Relaxed structures: Pa-3 MgSe2(110) on Fm-3m CaF2(110)

1 cell of MgSe2(110) on 3 of CaF2(110), with [001] along [1-1-2]; the film is strained by +3.2% and +3.2% in the plane and −1.6% along its normal. The learned potential PET-MAD placed the film on the substrate, for up to three pairs of terminations. DFT then relaxed up to 6 Å on each side of the interface, with the rest of the substrate held and the rest of the film rigid, and the same atoms of each slab alone.

The interface (30 Ca, 60 F, 16 Mg and 32 Se atoms), relaxed in r2SCAN+rVV10:
138
Lattice="3.8374 5.4269 0 -7.6747 5.4269 0 0 0 50.4" pbc="T T F"
F 0.003 1.426 6.914
F -3.834 4 6.922
F 0.003 4 6.922
F -3.835 6.853 6.914
F 0.003 6.853 6.914
F -3.834 9.427 6.922
Ca -1.916 2.713 7.102
Ca -5.753 8.14 7.102
Ca -1.916 8.14 7.102
Ca -7.673 5.427 8.773
Ca -3.836 5.427 8.773
Ca 0.001 5.427 8.773
F -5.754 4.078 8.878
F -1.916 4.078 8.878
F 1.921 4.078 8.878
F -5.754 6.775 8.877
F -1.917 6.775 8.877
F 1.921 6.775 8.877
F 0.001 1.355 10.76
Ca -1.918 2.713 10.796
Ca 1.919 2.713 10.796
F -3.836 4.071 10.761
F 0.001 4.071 10.761
F -3.836 6.782 10.76
F 0.001 6.782 10.76
Ca -1.918 8.14 10.796
F -3.836 9.498 10.761
Ca 0 0 12.69
F -1.919 1.357 12.69
F -5.756 4.07 12.69
F -1.919 4.07 12.69
F 1.919 4.07 12.69
Ca -3.837 5.427 12.69
Ca 0 5.427 12.69
F -5.756 6.784 12.69
F -1.919 6.784 12.69
F 0 1.357 14.608
Ca -1.919 2.713 14.608
Ca 1.919 2.713 14.608
F -3.837 4.07 14.608
F 0 4.07 14.608
F -3.837 6.784 14.608
F 0 6.784 14.608
Ca -1.919 8.14 14.608
F -3.837 9.497 14.608
Ca 0 0 16.527
F -1.919 1.357 16.527
F -5.756 4.07 16.527
F -1.919 4.07 16.527
F 1.919 4.07 16.527
Ca -3.837 5.427 16.527
Ca 0 5.427 16.527
F -5.756 6.784 16.527
F -1.919 6.784 16.527
F 0 1.357 18.446
Ca -1.919 2.713 18.446
Ca 1.919 2.713 18.446
F -3.837 4.07 18.446
F 0 4.07 18.446
F -3.837 6.784 18.446
F 0 6.784 18.446
Ca -1.919 8.14 18.446
F -3.837 9.497 18.446
F -1.862 1.316 20.327
F -1.884 4.06 20.339
Ca -0.028 5.443 20.35
F -5.77 6.791 20.328
F -5.729 4.085 20.408
F 1.853 4.059 20.386
Ca -3.826 5.45 20.424
F -1.963 6.81 20.378
Ca -3.815 10.832 20.36
F 0.023 6.848 22.127
Ca -1.862 2.621 22.181
F 0.124 1.335 22.302
Ca 1.886 2.703 22.271
F -4.002 6.793 22.31
Ca -1.914 8.233 22.325
F -4.022 9.476 22.287
F -3.558 4.073 22.389
F -0.054 4.078 22.431
F -5.772 4.763 23.568
F -1.934 6.608 23.779
F 1.944 6.648 23.886
Ca 3.694 5.346 24.179
Ca 0.043 5.593 24.169
Ca -3.752 5.364 24.282
F 1.784 3.982 24.666
F -4.686 7.089 25.25
F -1.713 4.735 25.384
Se -0.575 7.916 25.911
Mg -5.476 8.342 26.45
Se -0.12 1.387 26.773
Se -3.163 9.957 26.783
Mg -1.614 5.527 27.133
Se -3.304 3.447 27.792
Se 0.745 4.832 27.977
Se -4.829 7.009 28.88
Mg -1.66 1.583 28.962
Mg -5.523 4.342 29.023
Se -2.448 7.063 29.081
Se -0.151 3.73 29.911
Se -4.018 10.492 30.253
Se 0.609 7.221 31.212
Mg -5.527 8.324 31.191
Se -3.969 4.069 31.257
Mg -1.69 5.644 31.252
Se -7.059 6.196 32.193
Se -3.216 7.552 32.489
Mg -1.694 1.561 33.463
Mg -5.533 4.274 33.457
Se -0.976 4.253 33.461
Se 1.419 4.294 33.461
Se -4.008 6.419 34.432
Se -0.172 7.775 34.729
Se -0.155 1.339 35.7
Mg -1.696 5.629 35.704
Mg -5.535 8.337 35.7
Se -3.237 9.916 35.698
Se -3.221 3.483 36.673
Se 0.621 4.839 36.969
Mg -1.696 1.561 37.937
Mg -5.532 4.275 37.943
Se -4.814 6.966 37.941
Se -2.419 7.007 37.941
Se -0.16 3.726 38.943
Se -4.001 10.512 39.166
Se -3.948 4.044 40.054
Se 0.522 7.174 40.142
Mg -5.465 8.451 40.249
Mg -1.693 5.582 40.289
Se -6.917 6.182 41.112
Se -3.233 7.423 41.628
Mg -1.532 1.577 41.983
Mg -5.487 4.313 42.095
Se 1.462 4.425 42.426
Se -0.941 4.171 42.472
Se -4.23 6.179 43.434

The strained slab of Pa-3 MgSe2(110) alone (16 Mg and 32 Se atoms), relaxed in r2SCAN+rVV10:
48
Lattice="3.8374 5.4269 0 -7.6747 5.4269 0 0 0 30.72" pbc="T T F"
Se -0.343 7.507 6.5
Se -0.055 1.397 7.499
Se -3.328 9.904 7.454
Mg -1.674 5.672 7.812
Mg 2.1 3.045 7.95
Se -3.321 3.426 8.301
Se 0.567 4.928 8.83
Mg -5.589 4.233 9.633
Mg -1.614 1.647 9.67
Se -4.816 6.872 9.812
Se -2.436 7.006 9.889
Se -0.161 3.713 10.773
Se -4.003 10.488 11.005
Se -4.01 4.034 11.964
Se 0.615 7.203 11.954
Mg -5.53 8.335 12.026
Mg -1.698 5.601 12.058
Se -7.066 6.177 12.972
Se -3.223 7.533 13.268
Mg -1.702 1.542 14.242
Se -0.984 4.234 14.24
Mg -5.54 4.255 14.236
Se 1.411 4.275 14.24
Se -4.016 6.4 15.211
Se -0.179 7.756 15.508
Se -0.162 1.321 16.479
Mg -1.704 5.61 16.483
Mg -5.542 8.318 16.479
Se -3.244 9.897 16.477
Se -3.229 3.463 17.452
Se 0.614 4.82 17.748
Mg -1.703 1.542 18.716
Mg -5.539 4.256 18.722
Se -4.821 6.947 18.72
Se -2.426 6.988 18.72
Se -0.167 3.707 19.722
Se -4.008 10.493 19.945
Se -3.955 4.025 20.833
Se 0.514 7.155 20.921
Mg -5.472 8.432 21.028
Mg -1.7 5.563 21.068
Se -6.924 6.163 21.891
Se -3.24 7.404 22.407
Mg -1.539 1.559 22.762
Mg -5.494 4.294 22.874
Se 1.455 4.406 23.204
Se -0.949 4.152 23.251
Se -4.237 6.16 24.213
